Relaxed surfaces of Zr5Sn3B (P63/mcm)

Miller indices refer to the conventional cell with roughly a = 8.6 Å, c = 5.8 Å. A slab's termination, or an adsorbate's site, needn't be the most stable one. Unless it was free, the lattice is the bulk crystal's, which may come from another functional.

A (10-10) slab (4 B, 12 Sn and 20 Zr atoms), relaxed in r2SCAN:
36
Lattice="5.8286 0 0 0 8.5517 0 0 0 28.3116" pbc="T T F"
Sn 1.457 2.537 7.47
Sn 4.371 6.015 7.47
Zr 0 0 8.006
Zr 2.914 0 8.006
Zr 4.371 3.307 8.766
Zr 1.457 5.245 8.766
B 0 4.276 10.449
B 2.914 4.276 10.449
Sn 4.371 0.876 10.456
Zr 1.457 2.312 10.469
Zr 4.371 6.24 10.469
Sn 1.457 7.676 10.456
Zr 4.371 3.297 12.156
Zr 1.457 5.255 12.156
Zr 0 0 12.921
Zr 2.914 0 12.921
Sn 1.457 2.568 13.405
Sn 4.371 5.984 13.405
Sn 4.371 1.708 14.907
Sn 1.457 6.844 14.907
Zr 0 4.276 15.39
Zr 2.914 4.276 15.39
Zr 1.457 0.979 16.156
Zr 4.371 7.573 16.156
Zr 4.371 1.964 17.843
Zr 1.457 6.588 17.843
B 0 0 17.862
B 2.914 0 17.862
Sn 1.457 3.4 17.855
Sn 4.371 5.152 17.855
Zr 1.457 0.969 19.546
Zr 4.371 7.583 19.546
Zr 0 4.276 20.306
Zr 2.914 4.276 20.306
Sn 4.371 1.739 20.842
Sn 1.457 6.813 20.842

A (10-10) slab with Sn6Zr10 beyond the crystal's formula (6 B, 24 Sn and 40 Zr atoms), relaxed in r2SCAN:
70
Lattice="8.5517 0 0 0 11.6573 0 0 0 28.3116" pbc="T T F"
Sn 6.025 1.459 7.477
Sn 2.561 4.41 7.499
Sn 5.991 7.247 7.499
Sn 2.527 10.199 7.477
Zr 0 0 8.028
Zr 0.013 2.928 8.012
Zr 0 5.829 7.982
Zr 8.539 8.729 8.012
Zr 5.25 4.275 8.749
Zr 3.302 7.382 8.749
Zr 3.322 1.445 8.778
Zr 5.23 10.212 8.778
B 4.276 0 10.461
Zr 6.239 1.445 10.481
Sn 0.879 1.469 10.46
B 4.276 2.972 10.465
Zr 2.268 4.291 10.473
Sn 7.657 4.405 10.452
Sn 0.895 7.253 10.452
Zr 6.283 7.366 10.473
B 4.276 8.685 10.465
Zr 2.313 10.213 10.481
Sn 7.673 10.188 10.46
Zr 3.297 1.448 12.17
Zr 5.285 4.295 12.21
Zr 3.266 7.363 12.21
Zr 5.255 10.21 12.17
Zr 0 0 12.905
Zr 8.548 2.927 12.917
Zr 0 5.829 12.934
Zr 0.003 8.731 12.917
Sn 5.989 1.455 13.41
Sn 2.584 4.38 13.392
Sn 5.968 7.277 13.392
Sn 2.563 10.202 13.41
Sn 1.692 1.448 14.92
Sn 6.839 4.373 14.901
Sn 1.713 7.284 14.901
Sn 6.86 10.209 14.92
Zr 4.276 0 15.377
Zr 4.279 2.902 15.395
Zr 4.276 5.829 15.406
Zr 4.273 8.755 15.395
Zr 7.542 1.534 16.102
Zr 0.979 4.381 16.142
Zr 7.572 7.276 16.142
Zr 1.009 10.123 16.102
Zr 2.007 1.538 17.839
B 0 2.856 17.846
Zr 6.589 4.384 17.831
Zr 1.963 7.273 17.831
B 0 8.801 17.846
Zr 6.544 10.12 17.839
Sn 5.171 1.424 17.86
Sn 3.397 4.36 17.852
B 0 5.829 17.851
Sn 5.155 7.297 17.852
Sn 3.381 10.233 17.86
Zr 0.954 4.384 19.534
Zr 7.597 7.274 19.534
Zr 7.578 1.553 19.563
Zr 0.974 10.104 19.563
Zr 4.276 0 20.329
Zr 4.263 2.901 20.3
Zr 4.276 5.829 20.284
Zr 4.288 8.757 20.3
Sn 1.715 1.419 20.813
Sn 6.803 4.37 20.835
Sn 1.749 7.287 20.835
Sn 6.837 10.239 20.813

A (10-10) slab with Sn2 beyond the crystal's formula (8 B, 26 Sn and 40 Zr atoms), relaxed in r2SCAN:
74
Lattice="5.8286 0 0 0 17.1035 0 0 0 31.3125" pbc="T T F"
Sn 4.371 1.917 7.587
Sn 1.457 2.54 8.907
Sn 4.371 6.05 8.969
Sn 1.457 11.082 8.978
Sn 4.371 14.49 8.984
Zr 2.964 17.06 9.414
Zr 5.779 17.06 9.414
Zr 0.002 8.557 9.526
Zr 2.912 8.557 9.526
Zr 4.371 3.357 10.26
Zr 1.457 5.286 10.264
Zr 4.371 11.827 10.287
Zr 1.457 13.759 10.28
Sn 4.371 0.873 11.908
Zr 1.457 2.302 11.924
Sn 1.457 16.233 11.91
B 0.032 4.29 11.95
B 2.883 4.29 11.95
Zr 4.371 6.253 11.978
Sn 1.457 7.688 11.981
Sn 4.371 9.419 11.983
Zr 1.457 10.857 11.989
B 2.917 12.813 11.964
B 5.826 12.813 11.964
Zr 4.371 14.771 11.998
Zr 4.371 3.293 13.632
Zr 1.457 5.264 13.674
Zr 4.371 11.844 13.677
Zr 1.457 13.815 13.654
Zr 0 8.56 14.447
Zr 2.915 8.56 14.447
Zr 2.917 17.099 14.385
Zr 5.826 17.099 14.385
Sn 1.457 2.562 14.872
Sn 4.371 5.982 14.9
Sn 1.457 11.131 14.927
Sn 4.371 14.53 14.924
Sn 4.371 1.696 16.385
Sn 1.457 6.846 16.413
Sn 4.371 10.265 16.44
Sn 1.457 15.401 16.388
Zr 0 4.268 16.865
Zr 2.914 4.268 16.865
Zr 0.002 12.832 16.928
Zr 2.912 12.832 16.928
Zr 1.457 0.984 17.636
Zr 4.371 7.564 17.639
Zr 1.457 9.535 17.681
Zr 4.371 16.116 17.659
B 0.003 0.015 19.348
B 2.912 0.015 19.348
Zr 4.371 1.97 19.323
Sn 1.457 3.409 19.33
Sn 4.371 5.139 19.331
Zr 1.457 6.575 19.334
Zr 1.457 15.16 19.314
B 2.946 8.538 19.362
B 5.797 8.538 19.362
Zr 4.371 10.526 19.388
Sn 1.457 11.955 19.405
Sn 4.371 13.698 19.403
Zr 1.457 1 21.025
Zr 4.371 7.542 21.048
Zr 4.371 16.172 21.032
Zr 1.457 9.47 21.053
Zr 2.917 4.271 21.786
Zr 5.826 4.271 21.786
Zr 0.05 12.871 21.898
Zr 2.864 12.871 21.898
Sn 4.371 1.746 22.334
Sn 1.457 6.778 22.343
Sn 1.457 15.441 22.328
Sn 4.371 10.288 22.406
Sn 1.457 10.911 23.726

A (10-10) slab with Sn6Zr10 beyond the crystal's formula (2 B, 12 Sn and 20 Zr atoms), relaxed in r2SCAN:
34
Lattice="5.8286 0 0 0 8.5517 0 0 0 28.3116" pbc="T T F"
Sn 1.492 2.552 7.503
Sn 4.337 5.999 7.503
Zr 0 0 8.042
Zr 2.914 0 7.994
Zr 4.456 3.308 8.749
Zr 1.372 5.244 8.749
Sn 4.33 0.903 10.459
Zr 1.395 2.261 10.485
B 0 4.276 10.477
Zr 4.434 6.291 10.485
Sn 1.498 7.649 10.459
Zr 4.433 3.265 12.223
Zr 1.396 5.287 12.223
Zr 0 0 12.885
Zr 2.914 0 12.949
Sn 1.486 2.58 13.395
Sn 4.343 5.971 13.395
Sn 4.4 1.695 14.916
Sn 1.428 6.856 14.916
Zr 0 4.276 15.363
Zr 2.914 4.276 15.427
Zr 1.518 1.011 16.088
Zr 4.31 7.541 16.088
B 2.914 0 17.835
Zr 4.309 2.015 17.827
Zr 1.52 6.537 17.827
Sn 1.416 3.373 17.852
Sn 4.412 5.179 17.852
Zr 1.542 0.968 19.562
Zr 4.287 7.584 19.562
Zr 0 4.276 20.318
Zr 2.914 4.276 20.27
Sn 4.406 1.724 20.808
Sn 1.423 6.828 20.808

A (10-10) slab with Sn8Zr12 beyond the crystal's formula (2 B, 14 Sn and 22 Zr atoms), relaxed in r2SCAN:
38
Lattice="5.8286 0 0 0 8.5517 0 0 0 29.8121" pbc="T T F"
Sn 1.457 3.304 7.387
Sn 4.371 5.248 7.387
Zr 4.371 2.162 7.687
Zr 1.457 6.39 7.687
Zr 1.457 1.04 9.288
Zr 4.371 7.512 9.288
Zr 0 4.276 9.89
Zr 2.914 4.276 9.89
Sn 4.371 1.668 10.468
Sn 1.457 6.883 10.468
Sn 1.457 2.592 11.944
Sn 4.371 5.96 11.944
Zr 0 0 12.451
Zr 2.914 0 12.451
Zr 4.371 3.285 13.211
Zr 1.457 5.267 13.211
Sn 4.371 0.867 14.906
Zr 1.457 2.312 14.906
B 0 4.276 14.906
B 2.914 4.276 14.906
Zr 4.371 6.24 14.906
Sn 1.457 7.685 14.906
Zr 4.371 3.285 16.601
Zr 1.457 5.267 16.601
Zr 0 0 17.361
Zr 2.914 0 17.361
Sn 1.457 2.592 17.868
Sn 4.371 5.96 17.868
Sn 4.371 1.668 19.344
Sn 1.457 6.883 19.344
Zr 0 4.276 19.922
Zr 2.914 4.276 19.922
Zr 1.457 1.04 20.524
Zr 4.371 7.512 20.524
Zr 4.371 2.162 22.125
Zr 1.457 6.39 22.125
Sn 1.457 3.304 22.425
Sn 4.371 5.248 22.425

A (10-10) slab with B2Sn2Zr6 beyond the crystal's formula (8 B, 20 Sn and 36 Zr atoms), relaxed in r2SCAN:
64
Lattice="5.8286 0 0 0 17.1035 0 0 0 28.3116" pbc="T T F"
Sn 4.371 14.578 7.433
Sn 1.457 2.536 7.477
Zr 2.915 0.004 8.065
Zr 5.828 0.004 8.065
Zr 4.371 3.211 8.835
Zr 1.457 13.915 8.795
Zr 1.457 5.049 8.945
Zr 4.371 12.049 8.897
Sn 1.457 7.66 10.254
Sn 4.371 9.441 10.251
Zr 1.457 10.931 10.425
B 0.044 12.873 10.441
B 2.87 12.873 10.441
Sn 4.371 0.872 10.524
B 2.961 4.236 10.49
B 5.782 4.236 10.49
Zr 4.371 6.175 10.514
Zr 4.371 14.853 10.495
Sn 1.457 16.247 10.523
Zr 1.457 2.265 10.561
Zr 4.371 11.848 12.133
Zr 4.371 3.278 12.233
Zr 1.457 5.27 12.175
Zr 1.457 13.816 12.187
Zr 2.917 8.525 12.76
Zr 5.826 8.525 12.76
Zr 0.003 0.031 12.983
Zr 2.911 0.031 12.983
Sn 1.457 11.095 13.341
Sn 4.371 14.532 13.387
Sn 1.457 2.63 13.486
Sn 4.371 5.959 13.453
Sn 4.371 10.197 14.825
Sn 1.457 6.868 14.859
Sn 1.457 15.399 14.924
Sn 4.371 1.733 14.971
Zr 2.918 12.797 15.329
Zr 5.825 12.797 15.329
Zr 0.002 4.303 15.551
Zr 2.912 4.303 15.551
Zr 4.371 7.558 16.136
Zr 1.457 9.549 16.079
Zr 4.371 16.115 16.125
Zr 1.457 0.98 16.179
Zr 1.457 6.652 17.798
B 0.047 8.592 17.822
B 2.868 8.592 17.822
Zr 4.371 10.562 17.751
Sn 1.457 11.956 17.788
Sn 4.371 13.684 17.789
Zr 1.457 15.078 17.817
Zr 4.371 1.897 17.887
B 2.958 17.058 17.871
B 5.785 17.058 17.871
Sn 1.457 3.387 18.06
Sn 4.371 5.168 18.057
Zr 1.457 0.779 19.415
Zr 4.371 7.778 19.367
Zr 1.457 9.617 19.477
Zr 4.371 16.016 19.517
Zr 0.001 12.824 20.246
Zr 2.913 12.824 20.246
Sn 4.371 10.291 20.834
Sn 1.457 15.353 20.878
